Relaxed structures: Fm-3m Al(111) on I-42d AgAlTe2(110)

24 cells of Al(111) on 3 of AgAlTe2(110), with [23-5] along [001]; the film is strained by +0.8% and −2.4% in the plane and +0.9% along its normal. The learned potential PET-MAD placed the film on the substrate, for up to three pairs of terminations. DFT then relaxed up to 6 Å on each side of the interface, with the rest of the substrate held and the rest of the film rigid, and the same atoms of each slab alone.

The strained slab of Fm-3m Al(111) alone (Al144), relaxed in r2SCAN+rVV10:
144
Lattice="-9.6467 7.1874 0 -3.2092 -14.3747 0 0 0 25.6" pbc="T T F"
Al -4.26 -11.498 7.003
Al -8.413 -9.102 7.003
Al -5.6 -9.102 7.003
Al -2.787 -9.102 7.003
Al -12.566 -6.706 7.003
Al -9.754 -6.706 7.003
Al -6.94 -6.706 7.003
Al -4.128 -6.706 7.003
Al -11.094 -4.311 7.003
Al -8.281 -4.31 7.003
Al -5.468 -4.31 7.003
Al -2.655 -4.31 7.003
Al -9.62 -1.915 7.003
Al -6.808 -1.915 7.003
Al -3.995 -1.914 7.003
Al -1.183 -1.915 7.003
Al -10.961 0.481 7.003
Al -8.148 0.481 7.003
Al -5.335 0.481 7.003
Al -2.523 0.481 7.003
Al -9.489 2.877 7.003
Al -6.676 2.877 7.003
Al -3.863 2.877 7.003
Al -8.017 5.273 7.003
Al -4.31 -13.094 9.333
Al -5.651 -10.699 9.333
Al -2.837 -10.699 9.333
Al -9.804 -8.303 9.333
Al -6.991 -8.303 9.333
Al -4.178 -8.303 9.333
Al -11.144 -5.907 9.333
Al -8.332 -5.907 9.333
Al -5.519 -5.907 9.333
Al -2.706 -5.907 9.333
Al -9.672 -3.511 9.333
Al -6.859 -3.511 9.333
Al -4.046 -3.511 9.333
Al -1.233 -3.511 9.333
Al -11.012 -1.116 9.333
Al -8.2 -1.116 9.333
Al -5.386 -1.116 9.332
Al -2.574 -1.116 9.333
Al -9.539 1.28 9.333
Al -6.727 1.28 9.333
Al -3.914 1.28 9.333
Al -8.067 3.676 9.333
Al -5.254 3.676 9.332
Al -9.408 6.072 9.333
Al -5.717 -12.303 11.641
Al -2.904 -12.303 11.641
Al -7.057 -9.907 11.641
Al -4.245 -9.907 11.641
Al -11.211 -7.511 11.641
Al -8.398 -7.511 11.641
Al -5.585 -7.511 11.641
Al -2.772 -7.511 11.641
Al -9.738 -5.116 11.641
Al -6.925 -5.116 11.641
Al -4.112 -5.116 11.641
Al -1.3 -5.116 11.641
Al -11.079 -2.72 11.641
Al -8.266 -2.72 11.641
Al -5.453 -2.72 11.641
Al -2.64 -2.72 11.641
Al -9.606 -0.324 11.641
Al -6.793 -0.324 11.641
Al -3.98 -0.324 11.641
Al -1.167 -0.324 11.641
Al -8.133 2.072 11.641
Al -5.321 2.072 11.641
Al -9.474 4.467 11.641
Al -6.661 4.467 11.641
Al -4.289 -11.505 13.957
Al -8.442 -9.109 13.957
Al -5.629 -9.109 13.957
Al -2.816 -9.109 13.957
Al -12.595 -6.713 13.957
Al -9.782 -6.713 13.957
Al -6.969 -6.713 13.957
Al -4.157 -6.713 13.957
Al -11.123 -4.317 13.957
Al -8.31 -4.317 13.957
Al -5.497 -4.317 13.957
Al -2.684 -4.317 13.957
Al -9.65 -1.921 13.957
Al -6.837 -1.921 13.957
Al -4.024 -1.921 13.957
Al -1.212 -1.921 13.957
Al -10.99 0.474 13.957
Al -8.178 0.474 13.957
Al -5.365 0.474 13.957
Al -2.552 0.474 13.957
Al -9.518 2.87 13.957
Al -6.705 2.87 13.957
Al -3.892 2.87 13.957
Al -8.045 5.266 13.957
Al -4.349 -13.114 16.266
Al -5.69 -10.718 16.266
Al -2.877 -10.718 16.266
Al -9.843 -8.322 16.266
Al -7.03 -8.322 16.266
Al -4.217 -8.322 16.266
Al -11.183 -5.926 16.266
Al -8.37 -5.926 16.266
Al -5.558 -5.926 16.266
Al -2.745 -5.926 16.266
Al -9.711 -3.531 16.266
Al -6.898 -3.531 16.266
Al -4.085 -3.531 16.266
Al -1.272 -3.531 16.266
Al -11.051 -1.135 16.266
Al -8.238 -1.135 16.266
Al -5.425 -1.135 16.266
Al -2.613 -1.135 16.266
Al -9.579 1.261 16.266
Al -6.766 1.261 16.266
Al -3.953 1.261 16.266
Al -8.106 3.657 16.266
Al -5.293 3.657 16.266
Al -9.447 6.053 16.266
Al -5.747 -12.321 18.597
Al -2.934 -12.321 18.597
Al -7.087 -9.925 18.597
Al -4.274 -9.925 18.597
Al -11.24 -7.529 18.597
Al -8.427 -7.529 18.597
Al -5.614 -7.529 18.597
Al -2.801 -7.529 18.597
Al -9.768 -5.133 18.597
Al -6.955 -5.133 18.597
Al -4.142 -5.133 18.597
Al -1.329 -5.133 18.597
Al -11.108 -2.737 18.597
Al -8.295 -2.737 18.597
Al -5.482 -2.737 18.597
Al -2.669 -2.737 18.597
Al -9.635 -0.342 18.597
Al -6.822 -0.342 18.597
Al -4.01 -0.342 18.597
Al -1.197 -0.342 18.597
Al -8.163 2.054 18.597
Al -5.35 2.054 18.597
Al -9.503 4.45 18.597
Al -6.69 4.45 18.597
